Relaxed structures: I-43m Li3NbO4(100) on I41/amd BaCu2O2(001)

1 cell of Li3NbO4(100) on 2 of BaCu2O2(001), with [001] along [110]; the film is strained by −3.7% and −3.7% in the plane and +4.0% along its normal. The learned potential PET-MAD placed the film on the substrate, for up to three pairs of terminations. DFT then relaxed up to 6 Å on each side of the interface, with the rest of the substrate held and the rest of the film rigid, and the same atoms of each slab alone.

The interface (16 Ba, 32 Cu, 60 Li, 20 Nb and 112 O atoms), relaxed in r2SCAN+rVV10:
240
Lattice="5.6927 5.6927 0 -5.6927 5.6927 0 0 0 53.76" pbc="T T F"
Ba -2.847 5.625 6.895
Ba 2.846 5.625 6.895
O -0.036 5.711 6.931
O 5.657 5.711 6.931
Cu -0.014 1.822 6.961
Cu -0.014 7.514 6.961
O -2.853 2.892 7.311
O 2.84 2.892 7.311
Cu -1.497 2.895 8.51
Cu 1.48 2.893 8.504
Cu -1.497 8.588 8.51
Cu 1.48 8.586 8.504
Ba -0.005 0.007 9.535
Ba -0.005 5.7 9.535
O -0.005 2.953 9.572
O -2.85 5.698 9.613
O 2.843 5.698 9.613
O -0.005 8.646 9.572
Cu -2.848 4.246 10.759
Cu 2.845 4.246 10.759
Cu -2.848 7.136 10.771
Cu 2.845 7.136 10.771
O -2.846 2.846 11.972
O 2.846 2.846 11.972
Ba 0 2.846 12.075
Ba 0 8.539 12.075
O 0 0 12.179
O 0 5.693 12.179
Cu -4.269 5.693 13.329
Cu -1.423 5.693 13.329
Cu 1.423 5.693 13.329
Cu 4.269 5.693 13.329
O -2.846 5.693 14.478
O 2.846 5.693 14.478
Ba -2.846 2.846 14.582
Ba 2.846 2.846 14.582
O 0 2.846 14.685
O 0 8.539 14.685
Cu 0 1.423 15.835
Cu 0 4.269 15.835
Cu 0 7.116 15.835
Cu 0 9.962 15.835
O 0 0 16.985
O 0 5.693 16.985
Ba -2.846 5.693 17.089
Ba 2.846 5.693 17.089
O -2.846 2.846 17.192
O 2.846 2.846 17.192
Cu -1.423 2.846 18.342
Cu 1.423 2.846 18.342
Cu -1.423 8.539 18.342
Cu 1.423 8.539 18.342
O 0 2.846 19.492
O 0 8.539 19.492
Ba 0 0 19.595
Ba 0 5.693 19.595
O -2.846 5.693 19.699
O 2.846 5.693 19.699
Cu -2.855 4.296 20.895
Cu 2.848 4.279 20.871
Cu -2.854 7.12 20.86
Cu 2.851 7.115 20.861
O -0.104 0.132 22.041
O -2.827 2.846 22.019
O -2.839 8.543 22.02
Ba 0.007 2.824 22.149
Ba 0.022 8.553 22.148
O -0.092 5.738 22.223
Cu -4.046 5.831 22.7
Cu 4.193 5.643 23.189
Cu 1.365 5.631 23.307
Cu -1.577 5.661 23.287
O 2.818 5.573 24.394
O -3.063 5.771 24.378
O -0.087 9.005 24.646
Cu -4.65 4.723 24.652
Ba 2.957 8.193 24.712
Ba -2.722 8.556 24.765
O 0.009 2.686 24.865
Cu -0.124 4.607 24.872
Li 2.839 5.615 26.536
Li -2.835 5.676 26.512
Li 0.001 8.637 26.517
O -1.267 4.408 26.694
O 1.29 4.363 26.808
O 1.39 7.076 26.838
O -1.371 7.097 26.875
O -1.446 1.496 26.96
O 1.451 1.47 26.985
Nb 0.032 2.686 26.96
Li -0.052 11.32 27.01
O -4.223 4.245 27.27
O 4.194 4.242 27.278
Nb 0.007 5.9 27.301
Li 2.722 8.182 27.544
Li -2.734 8.15 27.571
O -0.017 2.923 28.92
Nb -4.093 4.347 29.122
Nb 4.074 4.339 29.13
O -0.004 5.767 29.171
Li -1.43 1.563 29.324
Li 1.408 1.562 29.344
O -2.895 2.904 29.363
O 2.876 2.898 29.378
O -2.865 5.7 29.389
O 2.855 5.701 29.395
O -0.009 11.359 29.382
Li -1.35 4.26 29.498
Li 1.332 4.258 29.464
Li -1.504 7.069 29.528
Li 1.503 7.071 29.536
O -0.007 8.68 29.501
Li -0.007 2.932 31.325
Li -0.003 5.701 31.311
O -1.381 1.456 31.442
O 1.366 1.454 31.441
Li -2.779 2.803 31.402
Li 2.763 2.801 31.408
Li -2.804 5.838 31.415
Li 2.789 5.836 31.418
O -1.349 10.035 31.373
O 1.335 10.036 31.367
O -1.395 7.199 31.494
O 1.385 7.201 31.495
O -1.406 4.319 31.627
O 1.39 4.317 31.63
Nb -0.009 0.222 31.684
Nb -0.006 8.431 31.674
O -0.004 0.052 33.549
Nb -1.605 4.336 33.499
Nb 1.591 4.335 33.501
O -0.01 8.62 33.547
O -2.824 2.947 33.705
O 2.806 2.943 33.706
O -2.82 5.728 33.705
O 2.809 5.725 33.703
Li -4.175 7.112 33.745
Li 4.158 7.118 33.745
Li -1.528 7.247 33.745
Li 1.521 7.243 33.746
O -0.013 2.991 33.811
O -0.003 5.679 33.809
Li -4.315 4.332 33.896
Li 4.302 4.337 33.897
Li -0.004 0.025 35.629
Li -0.009 8.642 35.627
O -1.352 4.342 35.717
O 1.336 4.33 35.716
O -1.401 1.523 35.82
O 1.383 1.519 35.819
Li -2.916 5.861 35.783
Li 2.906 5.857 35.782
O 1.385 7.149 35.818
O -1.394 7.153 35.821
Li -2.79 8.499 35.782
Li 2.772 8.506 35.782
Nb -0.008 2.736 36.024
O -4.29 4.333 35.978
O 4.278 4.338 35.977
Nb -0.006 5.934 36.027
Nb -4.102 4.335 37.849
Nb 4.087 4.336 37.847
O -0.01 2.927 37.895
O -0.004 5.745 37.897
Li 1.521 1.55 38.094
Li -1.528 1.554 38.094
O -2.887 2.943 38.054
O 2.869 2.947 38.053
O -2.884 5.725 38.051
O 2.872 5.728 38.053
Li -1.535 7.118 38.093
Li 1.518 7.112 38.093
Li -1.39 4.337 38.245
Li 1.377 4.332 38.245
O -0.013 8.684 38.159
O -0.003 11.372 38.157
Li -0.009 2.949 39.976
Li -0.004 5.717 39.977
Li -2.79 2.806 40.13
Li 2.772 2.813 40.131
O 4.341 4.342 40.065
Li -2.786 5.857 40.131
Li 2.777 5.861 40.131
O 1.336 10.023 40.064
O -1.394 1.46 40.169
O 1.385 1.456 40.166
O -1.401 7.215 40.168
O 1.383 7.212 40.168
O -1.415 4.338 40.325
O 1.402 4.333 40.326
Nb -0.006 0.241 40.375
Nb -0.008 8.428 40.372
O -0.004 0.052 42.246
Nb -1.605 4.336 42.196
Nb 1.591 4.335 42.198
O -0.01 8.62 42.243
O -2.826 2.945 42.394
O 2.811 2.944 42.394
O -2.827 5.726 42.393
O 2.811 5.727 42.395
Li -4.178 7.123 42.442
Li 4.163 7.123 42.442
Li -1.529 7.238 42.441
Li 1.514 7.237 42.445
O -0.007 2.994 42.495
O -0.009 5.677 42.495
Li -4.308 4.332 42.572
Li 4.295 4.335 42.572
Li -0.009 0.027 44.285
Li -0.01 8.641 44.29
O -1.353 4.336 44.409
O 1.336 4.337 44.408
Li -2.915 5.865 44.443
Li 2.897 5.863 44.447
Li -2.794 8.497 44.444
Li 2.78 8.498 44.448
O -1.402 1.512 44.508
O 1.389 1.513 44.508
O -1.404 7.159 44.508
O 1.387 7.159 44.507
O -4.261 4.338 44.647
O 4.246 4.334 44.647
Nb -0.008 2.727 44.72
Nb -0.009 5.945 44.72
Nb -4.159 4.337 46.511
Nb 4.141 4.337 46.511
O -0.009 2.916 46.574
O -0.011 5.755 46.574
Li -1.522 1.534 46.831
Li 1.51 1.536 46.833
Li -1.526 7.133 46.828
Li 1.511 7.136 46.823
O -2.929 2.965 46.856
O 2.913 2.964 46.864
Li -1.417 4.335 46.862
Li 1.402 4.336 46.865
O -2.93 5.711 46.861
O 2.91 5.71 46.856
O -0.008 8.743 46.895
O -0.012 11.313 46.906

The strained slab of I-43m Li3NbO4(100) alone (60 Li, 20 Nb and 80 O atoms), relaxed in r2SCAN+rVV10:
160
Lattice="5.6927 5.6927 0 -5.6927 5.6927 0 0 0 33.6" pbc="T T F"
Li -0.01 0.059 6.842
O -1.287 4.34 6.805
O 1.268 4.339 6.803
Li -0.01 8.62 6.842
O -1.382 1.569 6.866
O 1.364 1.569 6.868
Li -2.905 5.856 6.886
Li 2.885 5.855 6.881
O -1.382 7.11 6.868
O 1.364 7.109 6.867
Li -2.808 8.517 6.886
Li 2.787 8.514 6.888
O -4.283 4.339 7.147
O 4.263 4.34 7.147
Nb -0.009 2.798 7.216
Nb -0.01 5.881 7.217
Nb -4.099 4.34 8.999
Nb 4.079 4.34 8.999
O -0.01 2.907 9.08
O -0.009 5.772 9.08
O -2.88 2.948 9.219
O 2.861 2.948 9.22
O -2.88 5.732 9.219
O 2.86 5.732 9.221
Li -1.537 1.553 9.28
Li 1.516 1.553 9.28
O 5.683 5.687 9.316
Li -1.536 7.127 9.28
Li 1.517 7.126 9.281
O -0.01 8.686 9.316
Li -1.399 4.339 9.441
Li 1.38 4.339 9.443
Li -0.01 2.947 11.159
O 4.339 4.341 11.233
Li -0.01 5.734 11.158
O 1.335 10.033 11.233
O -1.399 1.462 11.336
O 1.379 1.462 11.335
Li -2.796 2.82 11.289
Li 2.776 2.819 11.291
Li -2.796 5.861 11.288
Li 2.776 5.86 11.29
O -1.399 7.218 11.335
O 1.38 7.218 11.336
Nb -0.01 0.239 11.54
O -1.415 4.341 11.49
O 1.395 4.339 11.492
Nb -0.009 8.441 11.539
O -0.007 0.058 13.411
Nb -1.608 4.342 13.361
Nb 1.588 4.34 13.363
O -0.013 8.626 13.409
O 2.803 2.949 13.568
O -2.827 2.953 13.566
O -2.823 5.733 13.566
O 2.806 5.731 13.565
Li -4.178 7.118 13.607
Li 4.155 7.124 13.607
Li 1.518 7.248 13.608
Li -1.531 7.253 13.607
O -0.015 2.997 13.673
O -0.006 5.685 13.671
Li -4.318 4.338 13.758
Li 4.3 4.343 13.759
Li -0.007 0.03 15.491
Li -0.012 8.648 15.489
O -1.355 4.348 15.579
O 1.333 4.336 15.578
Li -2.919 5.867 15.645
Li 2.903 5.863 15.644
Li -2.793 8.505 15.644
Li 2.769 8.511 15.645
O -1.404 1.528 15.682
O 1.38 1.525 15.682
O -1.397 7.159 15.683
O 1.382 7.155 15.68
O -4.293 4.339 15.84
O 4.275 4.344 15.839
Nb -0.011 2.741 15.886
Nb -0.009 5.939 15.889
Nb -4.105 4.34 17.711
Nb 4.085 4.342 17.709
O -0.012 2.933 17.757
O -0.007 5.75 17.759
O -2.89 2.949 17.916
O 2.866 2.953 17.915
O -2.887 5.731 17.913
O 2.869 5.733 17.915
Li -1.531 1.56 17.956
Li 1.518 1.556 17.956
Li -1.537 7.124 17.956
Li 1.515 7.118 17.955
O -0.015 8.69 18.021
O -0.005 11.378 18.019
Li -1.393 4.343 18.107
Li 1.375 4.338 18.107
Li -0.012 2.955 19.838
Li -0.007 5.723 19.839
O 4.338 4.348 19.927
O 1.333 10.029 19.926
O -1.397 1.466 20.032
O 1.382 1.462 20.028
Li -2.793 2.812 19.992
Li 2.769 2.819 19.993
Li -2.789 5.863 19.993
Li 2.774 5.867 19.993
O -1.404 7.221 20.03
O 1.38 7.218 20.03
Nb -0.009 0.247 20.237
O -1.418 4.344 20.187
O 1.4 4.339 20.188
Nb -0.011 8.434 20.234
O -0.007 0.058 22.108
Nb -1.608 4.342 22.058
Nb 1.588 4.34 22.06
O -0.013 8.626 22.105
O 2.808 2.95 22.256
O -2.829 2.951 22.256
O -2.83 5.732 22.255
O 2.808 5.732 22.257
Li -4.18 7.128 22.304
Li 4.16 7.128 22.304
Li -1.532 7.244 22.303
Li 1.511 7.242 22.307
O -0.01 3 22.357
Li -4.311 4.338 22.434
Li 4.292 4.34 22.434
O -0.011 5.683 22.358
Li -0.012 0.033 24.147
Li -0.013 8.647 24.152
O -1.356 4.342 24.271
O 1.333 4.342 24.27
Li -2.918 5.871 24.305
Li 2.894 5.869 24.309
Li -2.796 8.502 24.306
Li 2.777 8.503 24.31
O -1.405 1.517 24.37
O 1.386 1.519 24.369
O -1.407 7.165 24.37
O 1.384 7.165 24.369
O -4.264 4.344 24.509
O 4.243 4.34 24.509
Nb -0.011 2.733 24.582
Nb -0.012 5.95 24.582
O -0.012 2.922 26.436
Nb -4.162 4.343 26.373
Nb 4.138 4.342 26.373
O -0.014 5.761 26.436
Li -1.525 1.539 26.693
Li 1.507 1.542 26.695
O -2.932 2.971 26.718
O 2.91 2.97 26.726
Li -1.42 4.341 26.724
Li 1.399 4.342 26.727
O -2.933 5.717 26.723
O 2.907 5.716 26.718
Li -1.529 7.139 26.69
Li 1.508 7.142 26.685
O -0.011 8.749 26.757
O -0.015 11.319 26.768
